Relaxed surfaces of Sc3SiTe2 (P-3m1)

Miller indices refer to the conventional cell with roughly a = 4.0 Å, c = 10.0 Å. A slab's termination, or an adsorbate's site, needn't be the most stable one. Unless it was free, the lattice is the bulk crystal's, which may come from another functional.

A (01-12) slab (15 Sc, 5 Si and 10 Te atoms), relaxed in r2SCAN:
30
Lattice="4.0452 0 0 0 12.3451 0 0 0 26.7966" pbc="T T F"
Te 2.023 2.084 7.379
Te 2.023 10.244 7.462
Si 2.023 6.185 7.607
Sc 0 4.446 7.72
Sc 0 12.323 7.813
Sc 0 8.004 7.923
Sc 2.023 1.969 10.397
Sc 2.023 6.379 10.362
Te 0 4.089 10.531
Si 0 8.176 10.551
Sc 2.023 9.972 10.645
Te 0 12.21 10.594
Sc 0 8.356 13.235
Te 2.023 1.864 13.39
Sc 0 3.977 13.398
Te 2.023 6.089 13.407
Si 2.023 10.149 13.398
Sc 0 11.943 13.562
Te 0 8.088 16.203
Sc 2.023 10.327 16.151
Si 0 12.122 16.245
Te 0 3.864 16.266
Sc 2.023 1.574 16.434
Sc 2.023 5.984 16.4
Sc 0 12.294 18.874
Sc 0 7.975 18.983
Sc 0 3.507 19.076
Si 2.023 1.768 19.19
Te 2.023 10.055 19.335
Te 2.023 5.869 19.417

A (01-13) slab (15 Sc, 5 Si and 10 Te atoms), relaxed in r2SCAN with the first 11 atoms held:
30
Lattice="4.0452 0 0 -2.0226 14.6208 0 0 0 26.4893" pbc="T T F"
Sc 0 0 11.282
Te 0 12.56 11.733
Sc 2.023 10.367 12.321
Si 0 8.57 12.499
Sc 2.023 6.772 12.678
Te 0 4.579 13.266
Sc 2.023 2.518 13.717
Te 0 0.457 14.168
Sc 0 12.885 14.756
Si 2.023 11.088 14.935
Sc 0 9.291 15.113
Si 0 3.355 7.549
Sc 2.023 4.986 7.65
Sc 2.023 1.655 8.138
Te 2.023 14.048 8.226
Te 2.023 9.998 9.045
Sc 0 12.098 9.01
Si 2.023 6.114 10.016
Sc 0 7.949 9.959
Sc 0 4.282 10.261
Te 2.023 2.073 10.91
Te 2.023 7.085 15.624
Sc 0 5.007 16.276
Te 2.023 2.946 16.702
Sc 0 0.668 16.987
Si 0 13.619 17.422
Sc 2.023 11.788 17.47
Te 0 9.755 18.314
Sc 2.023 7.657 18.362
Te 0 5.769 19.058
